Relaxed structures from a DFT study of the surface groups on α-cristobalite SiO2(101) with 4.9 Si-H per nm²

They can include metastable forms, forms that only their symmetry keeps from distorting, and reference structures, such as a clean host or a free molecule. Many lattices were held, and may come from another functional. Learned potentials proposed many of the starting structures, and made any amorphous part.

A slab (16 H, 56 O and 32 Si atoms), relaxed in rev-vdW-DF2 with the first 40 atoms held:
104
Lattice="12.8567 0 0 -2.0524 12.6918 0 0 0 18" pbc="T T F"
H 7.08 2.814 4.75
H 3.353 5.987 4.75
H -0.375 9.16 4.75
H 8.755 12.333 4.75
H 1.73 0.184 5.224
H 10.859 3.357 5.224
H 7.132 6.53 5.224
H 3.405 9.703 5.224
O 5.86 1.102 6.082
Si 6.589 2.542 6.105
O 2.133 4.275 6.082
Si 2.862 5.715 6.105
O 11.262 7.448 6.082
Si -0.866 8.888 6.105
O 7.535 10.621 6.082
Si 8.264 12.061 6.105
O 9.266 0.518 6.524
O 5.539 3.691 6.524
O 1.812 6.864 6.524
O 10.941 10.037 6.524
Si 2.254 0.294 6.593
O 0 2.816 6.648
Si 11.383 3.467 6.593
O 9.129 5.989 6.648
Si 7.656 6.64 6.593
O 5.402 9.162 6.648
Si 3.929 9.813 6.593
O 1.675 12.335 6.648
O 2.383 1.84 7.04
O 11.512 5.013 7.04
O 7.785 8.186 7.04
O 4.058 11.358 7.04
Si 5.232 0.017 7.095
Si 1.505 3.19 7.095
Si 10.634 6.363 7.095
Si 6.907 9.536 7.095
O 7.806 2.577 7.164
O 4.078 5.75 7.164
O 0.351 8.923 7.164
O 9.48 12.096 7.164
Si 9.105 1.715 7.617
O 10.418 2.674 7.649
Si 5.378 4.888 7.617
O 6.691 5.847 7.649
Si 1.651 8.061 7.617
O 2.964 9.02 7.649
Si 10.78 11.234 7.617
O -0.763 12.193 7.649
O 5.27 0.653 8.597
O 1.543 3.826 8.597
O 10.673 6.999 8.598
O 6.945 10.172 8.598
O 8.883 1.108 9.109
O 5.155 4.281 9.109
O 1.428 7.454 9.109
O 10.557 10.627 9.109
Si 4.679 0.37 10.084
O 0.205 2.095 10.069
Si 0.952 3.543 10.084
O 9.334 5.268 10.07
Si 10.081 6.716 10.084
O 5.607 8.441 10.07
Si 6.354 9.889 10.084
O 1.88 11.614 10.07
O 3.615 1.535 10.483
O -0.112 4.708 10.483
O 9.018 7.882 10.483
O 5.29 11.054 10.483
Si 9.504 1.258 10.608
Si 5.776 4.431 10.608
Si 2.049 7.604 10.608
Si -1.678 10.777 10.608
O 10.971 0.557 10.686
O 7.243 3.73 10.686
O 3.516 6.903 10.686
O -0.211 10.076 10.685
O 9.686 2.82 11.041
O 5.959 5.993 11.041
O 2.232 9.166 11.041
O -1.495 12.339 11.041
Si 12.485 0.989 11.126
Si 8.757 4.162 11.126
Si 5.03 7.335 11.126
Si 1.303 10.508 11.126
O 5.866 0.411 11.202
O 2.138 3.584 11.202
O 11.268 6.757 11.202
O 7.541 9.93 11.202
O 8.501 0.508 11.646
Si 3.461 2.712 11.613
O 4.774 3.681 11.646
Si -0.267 5.885 11.613
O 1.047 6.853 11.646
Si 8.863 9.059 11.613
O 10.176 10.027 11.646
Si 5.136 12.231 11.613
H 12.525 1.526 12.504
H 8.797 4.699 12.505
H 5.07 7.871 12.505
H 1.343 11.045 12.505
H 3.278 2.147 12.964
H -0.45 5.319 12.964
H 8.68 8.493 12.964
H 4.953 11.666 12.964

A slab (16 H, 56 O and 32 Si atoms), relaxed in PBEsol with the first 40 atoms held:
104
Lattice="12.8567 0 0 -2.0524 12.6918 0 0 0 18" pbc="T T F"
H 7.08 2.814 4.75
H 3.353 5.987 4.75
H -0.375 9.16 4.75
H 8.755 12.333 4.75
H 1.73 0.184 5.224
H 10.859 3.357 5.224
H 7.132 6.53 5.224
H 3.405 9.703 5.224
O 5.86 1.102 6.082
Si 6.589 2.542 6.105
O 2.133 4.275 6.082
Si 2.862 5.715 6.105
O 11.262 7.448 6.082
Si -0.866 8.888 6.105
O 7.535 10.621 6.082
Si 8.264 12.061 6.105
O 9.266 0.518 6.524
O 5.539 3.691 6.524
O 1.812 6.864 6.524
O 10.941 10.037 6.524
Si 2.254 0.294 6.593
O 0 2.816 6.648
Si 11.383 3.467 6.593
O 9.129 5.989 6.648
Si 7.656 6.64 6.593
O 5.402 9.162 6.648
Si 3.929 9.813 6.593
O 1.675 12.335 6.648
O 2.383 1.84 7.04
O 11.512 5.013 7.04
O 7.785 8.186 7.04
O 4.058 11.358 7.04
Si 5.232 0.017 7.095
Si 1.505 3.19 7.095
Si 10.634 6.363 7.095
Si 6.907 9.536 7.095
O 7.806 2.577 7.164
O 4.078 5.75 7.164
O 0.351 8.923 7.164
O 9.48 12.096 7.164
Si 9.107 1.718 7.611
O 10.417 2.675 7.638
Si 5.38 4.891 7.611
O 6.689 5.848 7.638
Si 1.652 8.064 7.611
O 2.962 9.021 7.638
Si 10.782 11.237 7.611
O -0.765 12.194 7.638
O 5.268 0.636 8.6
O 1.541 3.809 8.6
O 10.67 6.982 8.6
O 6.942 10.155 8.6
O 8.895 1.132 9.108
O 5.167 4.304 9.108
O 1.44 7.478 9.108
O 10.569 10.65 9.108
Si 4.69 0.362 10.09
O 0.201 2.101 10.09
Si 0.962 3.535 10.09
O 9.331 5.274 10.09
Si 10.092 6.709 10.09
O 5.604 8.447 10.091
Si 6.365 9.881 10.09
O 1.876 11.62 10.09
O 3.641 1.536 10.489
O -0.086 4.709 10.489
O 9.044 7.882 10.489
O 5.316 11.055 10.489
Si 9.496 1.282 10.611
Si 5.769 4.455 10.611
Si 2.042 7.628 10.611
Si -1.686 10.801 10.611
O 10.961 0.589 10.703
O 7.234 3.762 10.703
O 3.506 6.935 10.703
O -0.221 10.108 10.703
Si 12.472 1.007 11.145
O 9.662 2.836 11.061
Si 8.745 4.18 11.145
O 5.935 6.008 11.061
Si 5.018 7.352 11.146
O 2.208 9.181 11.061
Si 1.29 10.525 11.145
O -1.519 12.355 11.061
O 5.878 0.398 11.199
O 2.151 3.57 11.199
O 11.28 6.743 11.199
O 7.553 9.917 11.199
O 8.5 0.521 11.64
Si 3.476 2.712 11.61
O 4.772 3.693 11.64
Si -0.251 5.885 11.61
O 1.045 6.866 11.64
Si 8.878 9.058 11.61
O 10.175 10.04 11.64
Si 5.151 12.231 11.61
H 12.518 1.542 12.528
H 8.789 4.715 12.528
H 5.062 7.887 12.529
H 1.335 11.06 12.528
H 3.299 2.151 12.968
H -0.429 5.324 12.968
H 8.701 8.498 12.968
H 4.974 11.671 12.968
